Relaxed structures: Ta3Cu on amorphous ZrO2

The learned potential PET-MAD made the oxide and the electrode by melting and quenching. DFT then relaxed the atoms toward forces of 0.1 eV/Å.

A periodic stack of oxide and electrode (Cu18O84Ta55Zr42), relaxed in r2SCAN:
199
Lattice="10.5 0 0 0 10.5 0 0 0 25.9863" pbc="T T T"
Zr 5.089 5.364 0.024
Zr 2.17 2.67 0.119
Zr 2.296 8.261 0.171
Zr 9.921 0.496 0.299
O 0.757 9.43 0.287
Zr 7.662 3.087 0.73
Zr 9.997 5.86 0.669
O 3.424 4.186 0.776
O 6.196 10.136 0.905
O 3.623 1.378 1
O 0.914 4.173 1.128
O 3.869 6.686 1.213
O 1.221 6.79 1.15
O 1.008 1.563 1.47
O 3.382 9.265 1.513
O 6.439 7.453 1.569
O 6.045 4.618 1.725
O 8.853 4.464 1.798
O 8.746 9.559 1.767
O 8.877 1.635 1.873
O 6.421 2.041 2.037
Zr 2.433 5.355 2.173
O 9.317 6.906 2.294
Zr 7.299 0.282 2.635
Zr 2.666 0.522 2.568
Zr 4.718 8.048 2.627
Zr 10.391 3.039 2.74
Zr 7.449 6.078 2.759
Zr 5.491 3.294 3.329
Zr 9.677 8.584 3.393
O 3.64 4.294 3.496
O 0.888 9.854 3.478
O 0.764 4.768 3.584
O 4.147 1.588 3.743
O 3.066 6.928 3.687
O 6.117 9.341 3.684
O 1.648 1.974 3.823
O 5.701 6.636 3.889
O 7.173 4.334 3.959
O 3.54 9.623 3.959
O 8.118 7.458 4.335
O 9.576 2.371 4.435
O 8.882 10.198 4.493
O 6.626 1.291 4.578
O 0.421 7.509 4.808
Zr 0.288 0.823 5.003
Zr 4.981 0.109 5.079
Zr 2.26 8.401 5.121
Zr 4.193 5.766 5.181
Zr 3.046 2.779 5.325
O 5.065 3.719 5.372
Zr 0.393 5.59 5.463
Zr 6.63 7.816 5.61
O 2.349 4.716 5.745
O 4.503 8.03 5.744
O 9.081 5.062 5.866
Zr 7.318 4.221 6
O 1.695 10.165 5.982
Zr 7.943 0.726 6.216
O 1.257 2.296 6.278
O 6.135 5.899 6.315
O 3.982 1.268 6.358
O 6.525 9.751 6.454
O 9.816 0.57 6.894
O 7.54 2.513 7.024
Ta 2.483 5.284 7.732
Ta 3.858 7.803 7.68
Ta 2.167 10.04 7.898
Cu 8.363 7.052 8.143
Cu 4.484 0.714 8.191
Ta 1.066 2.746 8.165
Ta 5.42 5.357 8.211
Ta 0.921 7.639 8.528
Cu 10.376 5.065 8.627
Ta 6.697 9.619 8.667
Ta 10.097 0.124 8.873
Ta 6.817 2.904 8.891
Ta 3.785 3.188 9.114
Ta 8.126 5.133 10.037
Ta 6.04 7.245 9.997
Ta 4.02 9.211 9.988
Ta 3.06 6.453 10.154
Ta 8.852 8.361 10.248
Ta 2.092 1.137 10.31
Cu 7.958 0.717 10.357
Ta 5.446 1.122 10.515
Ta 9.811 2.613 10.525
Ta 1.606 4.119 10.642
Cu 0.145 6.437 10.755
Ta 1.239 8.926 10.904
Ta 5.2 4.801 11.094
Ta 7.423 3.262 11.888
Ta 6.658 9.194 11.873
Ta 9.666 0.036 12.092
Ta 3.91 2.638 12.082
Ta 7.243 6.279 12.361
Ta 4.205 7.559 12.354
Ta 3.772 10.433 12.454
Ta 10.015 4.761 12.64
Cu 1.544 6.897 12.659
Ta 1.138 2.082 12.78
Ta 9.546 7.802 13.065
Ta 2.583 4.673 13.247
Ta 6.454 1.041 13.342
Cu 9.118 2.285 13.608
Ta 1.504 9.496 13.616
Ta 5.768 3.587 14.083
Cu 5.141 5.995 14.105
Cu 6.857 7.791 14.395
Cu 4.857 9.125 14.394
Ta 3.244 1.779 14.658
Ta 8.325 5.124 14.723
Cu 2.964 7.317 14.74
Ta 8.486 10.067 14.662
Ta 0.64 6.17 15.155
Ta 0.578 3.504 15.273
Ta 0.419 0.862 15.431
Cu 5.377 0.61 15.611
Cu 8.852 7.59 15.66
Ta 3.362 4.616 15.77
Ta 7.893 2.167 15.899
Cu 0.442 8.733 15.851
Ta 2.983 9.718 16.239
Ta 4.946 7.022 16.434
Cu 6.392 9.108 16.499
Cu 5.107 2.745 16.572
Cu 6.649 4.57 16.608
Cu 9.368 4.721 17.124
Ta 2.57 2.018 17.348
Ta 8.618 9.949 17.475
Ta 2.395 7.258 17.611
Ta 7.416 6.857 17.668
Ta 10.177 2.253 17.88
Ta 1.534 4.631 17.919
Ta 10.112 7.265 17.902
Ta 6.276 0.87 18.006
Ta 0.751 10.171 18.025
Ta 4.48 4.905 18.131
O 3.423 1.392 19.139
Zr 3.464 9.77 19.214
O 6.362 1.922 19.597
O 7.062 7.003 19.627
O 2.581 7.894 19.645
O 5.458 10.055 19.645
O 10.255 6.842 19.816
Zr 7.351 9.063 19.936
O 10.201 2.522 19.967
O 8.236 4.078 20.049
O 1.645 4.489 20.017
O 4.909 5.177 20.046
O 1.423 10.312 19.965
Zr 1.858 2.296 20.213
Zr 10.042 4.936 20.512
Zr 8.207 2.022 20.615
Zr 3.176 6.188 20.693
Zr 0.514 8.529 20.733
Zr 6.849 5.262 20.938
O 9.032 8.886 21.121
Zr 5.169 1.21 21.241
O 3.768 2.719 21.192
O 7.195 0.17 21.53
O 6.636 3.053 21.672
O 8.649 5.994 21.784
O 4.404 7.441 21.812
O 1.404 6.989 21.853
O 3.557 10.441 21.865
O 1.571 1.985 22.346
O 0.278 4.36 22.308
O 9.2 1.465 22.442
O 3.051 5.016 22.421
O 0.385 9.589 22.703
O 6.402 5.403 22.881
Zr 8.729 9.89 22.881
Zr 3.356 3.136 23.111
O 5.178 1.737 23.249
Zr 1.986 0.183 23.286
Zr 1.447 5.752 23.445
O 8.497 3.881 23.505
Zr 10.214 2.816 23.628
Zr 4.462 8.078 23.646
O 7.845 8.124 23.571
Zr 6.521 3.378 23.686
Zr 8.159 6.068 23.826
O 1.682 3.776 24.393
O 4.67 4.1 24.441
O 5.743 9.615 24.353
O 2.816 6.944 24.528
O 3.162 1.606 24.571
O 10.242 5.809 24.591
O 3.14 9.47 24.567
O 0.667 1.161 24.706
O 5.644 7.11 24.989
O 8.576 10.139 25.001
Zr 4.989 0.717 25.322
O 6.509 2.042 25.354
O 7.069 4.695 25.387
O 9.328 2.551 25.59
Zr 7.183 8.608 25.721
O 8.424 6.962 25.819

A periodic stack of oxide and electrode (Cu18O84Ta55Zr42), relaxed in r2SCAN:
199
Lattice="10.5 0 0 0 10.5 0 0 0 26.0141" pbc="T T T"
Zr 3.928 0.215 0.08
Zr 6.521 8.628 0.092
Zr 7.916 2.013 0.151
Zr 3.584 3.632 0.444
O 7.481 3.999 0.895
O 6.944 0.291 0.97
O 5.834 6.857 0.99
O 10.29 5.084 1.143
Zr 9.682 6.993 1.127
O 2.144 0.077 1.243
O 9.846 2.6 1.201
O 1.828 2.928 1.175
O 4.749 9.17 1.201
O 4.535 1.855 1.378
O 8.067 8.531 1.538
O 2.183 7.685 1.606
O 3.871 5.058 1.837
O 10.329 0.111 2.053
Zr 4.097 7.399 2.097
O 7.833 1.98 2.501
Zr 8.345 10.23 2.483
Zr 0.98 1.887 2.615
Zr 8.865 3.98 2.554
Zr 5.876 1.644 2.836
O 8.522 6.035 2.785
Zr 1.456 9.103 2.805
O 10.253 7.963 2.866
O 3.353 8.876 3.602
O 4.833 6.484 3.729
O 6.488 10.461 3.67
O 2.608 2.79 3.832
O 10.417 3.107 3.803
Zr 3.72 4.576 3.798
O 5.509 3.247 3.932
O 2.177 5.73 4.121
O 1.423 0.405 4.332
Zr 8.936 7.295 4.305
O 8.921 9.639 4.46
O 8.14 3.873 4.567
O 7.056 7.887 4.713
O 1.03 8.433 5.063
O 9.981 5.847 5.247
Zr 5.401 6.954 5.612
Zr 3.044 9.375 5.573
Zr 7.007 9.85 5.576
Zr 2.146 2.125 5.703
O 4.586 4.936 5.721
O 3.752 0.837 5.769
Zr 6.447 3.741 5.798
Zr 9.836 3.805 5.834
Zr 1.447 6.438 5.791
O 5.136 9.04 6.029
Zr 10.387 10.109 6.015
O 6.477 1.582 6.136
O 3.269 7.393 6.124
O 1.565 4.192 6.282
O 0.149 1.735 6.42
O 6.904 5.743 6.38
O 8.464 0.125 6.801
O 8.219 3.466 7.133
O 1.714 9.985 7.178
Ta 4.753 1.609 7.362
Ta 3.759 4.127 7.398
Ta 7.648 1.639 8.033
Cu 9.831 6.806 7.967
Ta 5.301 8.772 8.146
Cu 2.749 7.073 8.191
Ta 6.922 6.485 8.264
Ta 8.286 9.143 8.327
Ta 1.214 4.488 8.409
Ta 10.479 1.527 8.669
Ta 3.029 10.436 8.741
Ta 8.995 4.363 8.888
Ta 0.528 9.096 8.918
Cu 5.766 3.477 9.079
Ta 3.048 2.679 9.718
Ta 4.283 5.66 9.847
Ta 5.887 0.474 9.875
Ta 1.094 6.53 10.141
Ta 8.864 7.2 10.399
Ta 3.408 8.53 10.512
Ta 8.924 0.167 10.561
Ta 6.175 7.938 10.634
Ta 7.886 2.644 10.765
Ta 0.529 3.144 10.827
Ta 6.953 5.205 10.852
Ta 1.419 0.473 10.956
Cu 4.021 0.505 11.705
Ta 4.989 3.211 11.73
Ta 0.22 8.59 11.791
Ta 2.473 4.904 12.108
Ta 9.612 5.005 12.143
Cu 7.781 9.076 12.205
Ta 6.732 0.836 12.549
Ta 4.967 6.103 12.617
Cu 2.453 7.459 12.553
Ta 9.701 2.038 12.906
Ta 2.474 2.22 13.023
Ta 4.965 8.899 13.133
Ta 7.781 6.8 13.334
Ta 7.078 3.895 13.42
Ta 1.905 10.025 13.587
Ta 0.213 6.932 14.009
Ta 9.32 9.681 14.067
Ta 5.053 1.252 14.606
Ta 4.321 4.008 14.57
Ta 1.499 4.241 14.697
Ta 3.096 6.791 14.884
Ta 7.915 1.559 14.966
Ta 9.315 4.341 15.132
Cu 5.904 6.257 15.091
Ta 0.252 1.526 15.289
Ta 6.674 9.216 15.31
Cu 3.687 9.351 15.362
Ta 0.858 9.065 15.88
Ta 2.728 1.664 15.965
Ta 8.78 7.444 16.053
Ta 6.881 3.992 16.241
Ta 0.767 6.2 16.568
Cu 8.969 10.233 16.726
Cu 5.007 7.613 16.904
Cu 6.683 0.875 17.071
Ta 3.335 5.168 17.166
Cu 2.68 7.978 17.336
Ta 8.918 2.384 17.533
Ta 4.828 2.679 17.457
Ta 0.935 3.479 17.545
Cu 6.918 6.343 17.506
Ta 4.5 10.16 17.562
Cu 9.037 5.107 17.659
Cu 0.555 0.554 17.85
Cu 7.097 8.895 17.895
Cu 0.089 8.466 18.113
Cu 2.707 1.491 18.635
O 3.078 5.689 19.145
O 4.976 3.606 19.268
O 4.626 9.517 19.422
O 8.394 2.368 19.469
O 1.394 3.74 19.518
Zr 0.967 5.852 19.687
Zr 3.927 7.587 19.808
O 7.719 8.943 19.8
O 10.286 7.547 19.882
Zr 7.911 0.367 20.211
Zr 6.785 3.575 20.232
Zr 10.253 2.817 20.43
O 6.134 1.379 20.477
O 3.007 2.121 20.737
Zr 0.565 9.409 20.721
Zr 4.285 0.554 20.81
O 9.886 0.651 20.793
Zr 3.499 4.14 20.758
Zr 8.42 7.228 20.799
O 2.275 8.072 20.841
O 9.916 4.836 20.864
O 4.7 6.149 20.931
O 7.336 5.384 21.095
O 1.985 5.365 21.469
O 5.395 3.826 21.828
O 9.537 8.735 21.849
O 8.449 2.837 21.898
O 2.145 10.403 21.885
O 6.767 7.851 21.978
O 4.574 9.221 22.003
O 7.735 0.271 22.341
O 0.519 2.322 22.354
Zr 5.824 6.199 22.642
O 4.484 1.235 22.753
O 8.909 6.594 22.773
O 3.114 3.653 22.94
Zr 8.933 4.578 22.893
Zr 2.83 8.687 23.021
Zr 6.374 9.53 23.118
Zr 2.361 1.689 23.161
Zr 9.386 1.322 23.294
O 3.73 6.822 23.321
Zr 2.085 5.564 23.472
O 1.206 7.51 23.463
Zr 5.278 2.917 23.686
O 7 4.759 23.722
O 0.011 10.092 23.678
Zr 9.65 8.14 23.871
O 0.166 4.954 23.968
O 9.121 3.083 24.541
O 6.036 7.163 24.48
O 7.837 9.026 24.458
O 6.709 1.914 24.583
O 2.541 10.041 24.634
O 1.031 1.832 24.808
O 5.287 9.813 24.812
O 3.712 2.032 24.973
O 5.017 4.355 25.199
O 2.24 4.662 25.347
O 9.202 0.684 25.416
O 8.44 6.605 25.61
Zr 0.386 3.703 25.696
Zr 6.69 5.524 25.709
Zr 0.584 10.437 25.698
O 10.478 8.459 25.854

A periodic stack of oxide and electrode (Cu18O84Ta55Zr42), relaxed in r2SCAN:
199
Lattice="10.5 0 0 0 10.5 0 0 0 25.628" pbc="T T T"
O 3.633 3.402 0.123
O 8.264 4.936 0.076
Zr 7.861 9.506 0.134
Zr 1.518 5.746 0.158
Zr 6.295 6.28 0.161
Zr 3.557 8.706 0.306
O 0.185 1.18 0.384
Zr 7.444 2.891 0.501
Zr 1.693 2.546 0.822
O 5.657 1.946 0.945
O 8.028 0.896 0.99
O 4.718 7.036 1.143
O 6.119 4.47 1.287
O 2.173 7.37 1.283
O 10.372 6.299 1.536
O 6.446 9.199 1.641
O 3.329 1.464 1.714
O 1.941 4.38 1.751
O 7.578 6.852 1.836
O 9.104 9.173 1.9
Zr 4.453 3.556 2.039
Zr 9.753 0.697 2.138
O 8.757 3.159 2.157
Zr 8.773 5.286 2.183
Zr 5.368 0.354 2.304
O 3.748 9.306 2.406
O 0.946 9.852 2.491
Zr 0.497 7.878 2.605
O 0.887 1.951 2.733
O 3.943 5.292 3.225
Zr 3.941 7.296 3.222
Zr 2.352 0.57 3.321
Zr 7.53 8.428 3.28
O 5.628 2.488 3.38
O 10.393 4.667 3.725
O 6.821 10.375 3.697
O 3.078 2.953 3.933
Zr 1.923 4.686 3.91
O 1.881 6.878 3.867
O 7.733 4.796 4.008
O 5.906 7.193 3.999
O 9.526 7.646 4.001
O 9.187 1.147 4.058
O 4.259 0.48 4.18
Zr 9.129 3.201 4.344
O 1.916 10.288 5.128
Zr 4.676 2.471 5.165
Zr 6.521 5.788 5.385
O 3.685 8.005 5.391
O 7.702 8.772 5.414
Zr 7.758 0.399 5.454
O 7.895 2.568 5.837
O 5.211 4.32 5.94
O 2.157 4.844 5.925
O 0.061 2.863 6.008
Zr 9.56 7.983 6.14
Zr 3.883 10.015 6.105
O 5.768 0.877 6.199
O 8.282 6.256 6.193
O 3.104 1.622 6.314
O 9.621 10.179 6.286
Zr 0.844 0.983 6.461
Zr 2.203 6.859 6.571
O 0.177 6.069 6.939
O 1.032 8.522 6.858
Cu 4.733 7.516 7.114
Cu 6.848 8.847 7.5
Ta 0.881 4.161 7.608
Ta 8.841 2.709 7.65
Ta 4.702 4.633 7.976
Ta 8.891 5.568 7.979
Ta 6.324 1.032 8.184
Ta 3.23 1.625 8.316
Ta 9.004 10.457 8.298
Ta 1.591 9.329 8.655
Cu 8.955 7.942 8.831
Ta 6.178 6.754 8.971
Ta 4.426 9.354 9.23
Ta 0.621 1.568 9.395
Ta 7.132 3.946 9.464
Ta 3.316 6.766 9.475
Cu 4.822 2.759 9.954
Ta 2.473 4.056 9.956
Ta 9.934 4.036 10.18
Ta 0.702 6.633 10.178
Ta 7.146 9.175 10.294
Ta 8.36 1.57 10.455
Cu 5.697 0.685 10.578
Ta 3.059 0.958 10.916
Ta 8.421 6.516 10.947
Ta 5.136 5.015 11.007
Ta 9.79 9.245 10.95
Ta 2.359 8.785 11.313
Ta 5.189 7.551 11.737
Cu 0.448 0.622 11.892
Cu 1.358 2.86 11.973
Ta 7.783 4.275 12.248
Cu 3.707 3.235 12.321
Ta 6.178 2.24 12.42
Ta 2.728 5.98 12.35
Cu 7.927 0.179 12.565
Ta 0.057 5.112 12.696
Ta 5.172 10.013 12.875
Ta 9.614 2.392 13.196
Ta 0.235 7.856 13.183
Ta 7.85 8.194 13.238
Ta 2.348 0.553 13.546
Cu 3.24 8.375 13.643
Ta 5.41 4.961 13.8
Ta 2.257 3.649 14.449
Ta 9.786 10.423 14.514
Ta 8.346 5.63 14.59
Ta 4.734 2.117 14.731
Ta 7.427 2.726 14.913
Ta 5.748 7.669 14.903
Ta 6.889 10.46 15.027
Ta 0.673 5.992 15.268
Ta 3.313 6.333 15.266
Ta 1.638 8.958 15.627
Ta 10.039 3.501 15.744
Ta 4.213 10.025 15.714
Ta 9.219 8.141 15.886
Ta 1.351 1.284 16.015
Ta 5.08 4.423 16.436
Cu 7.066 6.391 16.773
Cu 3.505 2.3 16.901
Ta 8.482 0.908 17.066
Cu 6.366 8.999 17.126
Cu 7.806 3.902 17.202
Ta 2.086 4.41 17.303
Cu 9.526 5.668 17.337
Ta 3.984 7.565 17.519
Ta 1.116 7.364 17.841
Ta 0.033 9.915 17.828
Ta 2.924 10.01 18.146
Cu 10.062 3.095 18.193
Cu 8.378 8.005 18.17
Zr 5.527 1.686 18.38
Cu 1.645 1.855 18.405
O 6.282 3.73 18.57
O 7.498 1.102 18.887
O 2.306 4.734 19.268
O 4.672 6.789 19.271
O 4.537 0.136 19.523
Zr 4.471 4.756 19.493
O 7.158 8.069 19.733
O 0.775 6.954 19.784
O 4.426 2.698 19.917
O 10.282 10.055 19.858
Zr 5.106 8.642 20.106
O 9.907 2.993 20.229
Zr 7.811 3.552 20.229
Zr 0.429 4.915 20.285
O 8.879 5.406 20.26
Zr 8.182 9.885 20.261
O 2.192 0.227 20.547
O 6.359 5.012 20.836
Zr 1.433 8.739 20.764
Zr 0.375 1.274 21.12
Zr 3.766 1.374 21.252
O 2.03 2.606 21.31
Zr 7.607 6.723 21.287
O 3.419 8.414 21.277
O 6.403 9.924 21.381
O 8.804 0.908 21.518
O 6.452 2.408 21.486
O 3.909 5.145 21.618
O 8.949 8.357 21.561
O 5.744 7.506 21.986
O 0.478 4.628 22.316
O 8.179 3.822 22.402
O 1.394 7.347 22.37
O 0.58 9.825 22.41
Zr 5.578 4.11 22.608
Zr 3.439 6.804 22.671
O 3.949 2.865 22.941
O 4.441 0.356 22.974
Zr 7.74 1.777 23.005
O 8.603 6.36 23.037
O 0.338 1.917 23.051
Zr 1.941 3.453 23.233
Zr 10.085 7.856 23.257
Zr 5.733 9.253 23.27
Zr 9.403 4.604 23.906
O 7.176 0.06 24.05
O 5.719 5.464 24.015
O 2.623 5.49 24.075
O 4.207 8.016 24.103
O 6.19 2.711 24.195
Zr 0.739 0.22 24.289
O 2.327 1.639 24.573
O 8.739 2.648 24.572
O 0.033 6.369 24.585
O 9.64 9.287 24.655
Zr 4.45 1.681 24.795
O 6.857 8.051 24.758
O 0.735 3.866 25.023
O 1.95 9.35 24.992
O 4.755 10.289 25.59

A periodic stack of oxide and electrode (Cu18O84Ta55Zr42), relaxed in r2SCAN:
199
Lattice="10.5 0 0 0 10.5 0 0 0 25.783" pbc="T T T"
Zr 7.427 5.377 0.291
Zr 9.391 8.628 0.317
Zr 4.025 7.035 0.368
O 5.268 8.699 0.52
Zr 10.305 3.636 0.606
O 3 0.14 0.718
O 8.904 1.889 0.687
O 1.55 2.354 0.83
O 1.246 4.921 1.02
O 2.316 7.883 1.036
Zr 6.782 1.973 1.065
O 5.619 6.005 1.131
O 7.912 7.316 1.06
O 0.384 10.077 1.127
O 5.613 0.494 1.747
O 6.718 3.934 1.733
O 8.942 4.981 1.823
O 10.36 7.517 1.775
O 8.321 9.781 1.849
O 3.756 3.511 1.867
Zr 6.399 9.18 2.231
Zr 2.273 9.519 2.281
Zr 9.722 0.822 2.442
Zr 1.496 6.289 2.442
O 3.642 6.502 2.571
O 10.234 2.886 2.65
Zr 4.975 4.836 2.766
O 7.782 1.736 3.031
Zr 2.122 2.676 3.008
Zr 8.833 6.877 3.005
O 1.318 0.649 3.23
Zr 8.197 3.737 3.338
O 4.124 9.273 3.33
O 6.812 7.667 3.511
O 2.196 4.56 3.683
O 1.779 8.107 3.846
O 0.113 6.028 3.919
O 6.053 3.581 4.046
O 3.716 1.976 4.264
O 8 5.496 4.338
O 6.527 10.175 4.254
O 9.528 0.458 4.423
O 9.176 8.134 4.617
O 4.664 5.567 4.721
Zr 3.758 7.383 4.656
Zr 4.49 0.229 4.942
O 1.133 2.627 4.923
Zr 7.719 1.17 5.251
O 8.539 3.141 5.311
Zr 7.287 8.448 5.404
Zr 0.751 0.762 5.508
O 2.564 10.225 5.508
Zr 1.284 4.506 5.63
Zr 0.46 7.614 5.579
Zr 4.877 3.523 5.721
O 2.232 6.378 5.681
O 5.173 8.494 5.771
O 5.754 1.579 5.971
O 10.151 5.737 6.335
Zr 8.204 4.989 6.374
O 8.022 10.02 6.448
O 3.08 3.993 6.551
O 0.294 9.464 6.676
O 6.283 4.444 6.801
O 7.591 7.005 6.787
Cu 9.388 2.463 7.046
Ta 2.348 9.589 7.459
Ta 2.544 6.856 7.687
Ta 4.802 8.537 7.765
Cu 5.253 0.792 7.973
Ta 9.061 10.446 8.15
Cu 2.915 1.523 8.311
Ta 0.125 5.434 8.355
Ta 2.675 4.161 8.581
Cu 7.439 1.982 8.719
Ta 7.226 7.519 8.718
Ta 0.584 2.344 8.832
Ta 6.502 4.65 8.801
Ta 0.187 8.196 9.002
Cu 8.936 3.728 9.056
Cu 1.226 0.027 9.5
Ta 4.424 6.127 9.737
Cu 2.897 8.462 9.789
Ta 4.997 2.866 9.878
Ta 6.971 0.019 10.203
Ta 3.952 0.213 10.241
Ta 8.622 5.987 10.424
Cu 5.286 8.493 10.36
Ta 1.666 6.403 10.524
Cu 8.903 8.865 10.806
Ta 9.606 0.982 10.937
Ta 0.224 4.047 11.148
Ta 7.744 3.049 11.311
Ta 1.909 1.73 11.489
Ta 3.225 4.349 11.648
Ta 1.169 9.229 11.656
Ta 6.015 5.096 11.917
Cu 10.223 7.107 12.125
Ta 6.933 7.756 12.213
Cu 5.462 9.981 12.249
Ta 4.91 2.144 12.413
Ta 4.039 7.324 12.436
Ta 7.664 0.578 13.028
Ta 8.725 5.3 13.175
Ta 3.2 10.294 13.212
Ta 1.791 5.812 13.395
Ta 9.712 2.702 13.483
Ta 0.428 0.462 13.828
Ta 8.958 8.772 13.785
Ta 6.942 3.291 14.051
Ta 2.424 2.617 14.166
Ta 4.379 4.673 14.342
Ta 1.33 8.32 14.296
Cu 5.877 8.974 14.306
Cu 0.296 4.552 14.914
Ta 6.732 6.401 14.89
Ta 5.185 1.084 14.993
Ta 3.84 7.724 15.268
Ta 8.488 1.28 15.72
Ta 9.629 6.899 15.68
Ta 2.41 0.036 15.894
Cu 10.187 9.575 16.017
Ta 8.61 4.172 16.082
Ta 2.386 5.161 16.172
Ta 7.436 8.955 16.248
Ta 0.705 2.398 16.414
Ta 5.933 4.01 16.556
Ta 3.553 2.453 17.069
Ta 1.697 7.878 17.119
Ta 4.842 9.764 17.135
Ta 4.75 6.121 17.446
Ta 6.262 1.613 17.609
Ta 0.111 5.101 17.622
Ta 7.604 6.251 17.802
Cu 0.52 0.303 17.871
Cu 8.443 0.062 18.009
Cu 9.512 8.131 17.985
Cu 9.431 2.416 18.194
O 3.253 2.494 19.137
O 2.183 7.749 19.062
O 4.693 9.281 19.103
O 5.921 6.997 19.187
O 0.064 9.233 19.311
Zr 2.294 4.262 19.38
O 3.975 5.445 19.389
O 5.963 2.393 19.596
O 7.785 5.538 19.715
Zr 4.224 0.771 19.806
O 0.524 5.467 19.844
Zr 5.952 4.623 19.925
Zr 3.979 7.483 19.952
O 8.228 10.366 20.013
Zr 6.675 8.958 20.061
O 9.097 2.292 20.201
Zr 9.287 4.338 20.303
Zr 10.246 0.405 20.534
Zr 0.651 7.644 20.454
O 5.864 0.198 20.916
O 3.087 10.143 21.046
Zr 7.349 1.579 21.095
O 1.042 1.762 21.254
O 7.291 3.787 21.364
O 2.537 4.192 21.533
O 5.095 8.197 21.523
O 2.534 7.23 21.672
O 5.218 5.349 21.803
O 7.584 8.376 21.849
O 0.432 9.317 21.771
O 9.835 6.978 21.965
O 10.031 4.188 22.265
O 8.895 0.529 22.377
Zr 1.25 3.037 22.689
Zr 3.276 9.058 22.667
O 6.892 1.997 23.02
Zr 3.491 5.48 23.013
Zr 9.306 8.896 22.96
Zr 6.36 4.017 23.24
Zr 6.218 7.931 23.357
Zr 10.333 5.821 23.582
O 4.447 3.759 23.657
O 5.025 9.705 23.679
O 1.585 4.951 23.79
O 4.139 7.318 23.918
O 2.426 2.089 24.148
O 6.714 5.949 24.134
O 2.182 9.85 24.09
Zr 8.465 1.452 24.285
O 10.4 2.41 24.445
O 7.794 8.58 24.415
O 10.28 7.701 24.457
O 9.79 10.281 24.653
O 7.319 3.445 25.04
O 9.353 5.064 25.11
Zr 1.219 0.661 25.211
O 6.956 0.581 25.316
O 3.537 5.305 25.298
Zr 4.826 0.102 25.494
Zr 3.323 3.321 25.581
O 4.924 2.143 25.698
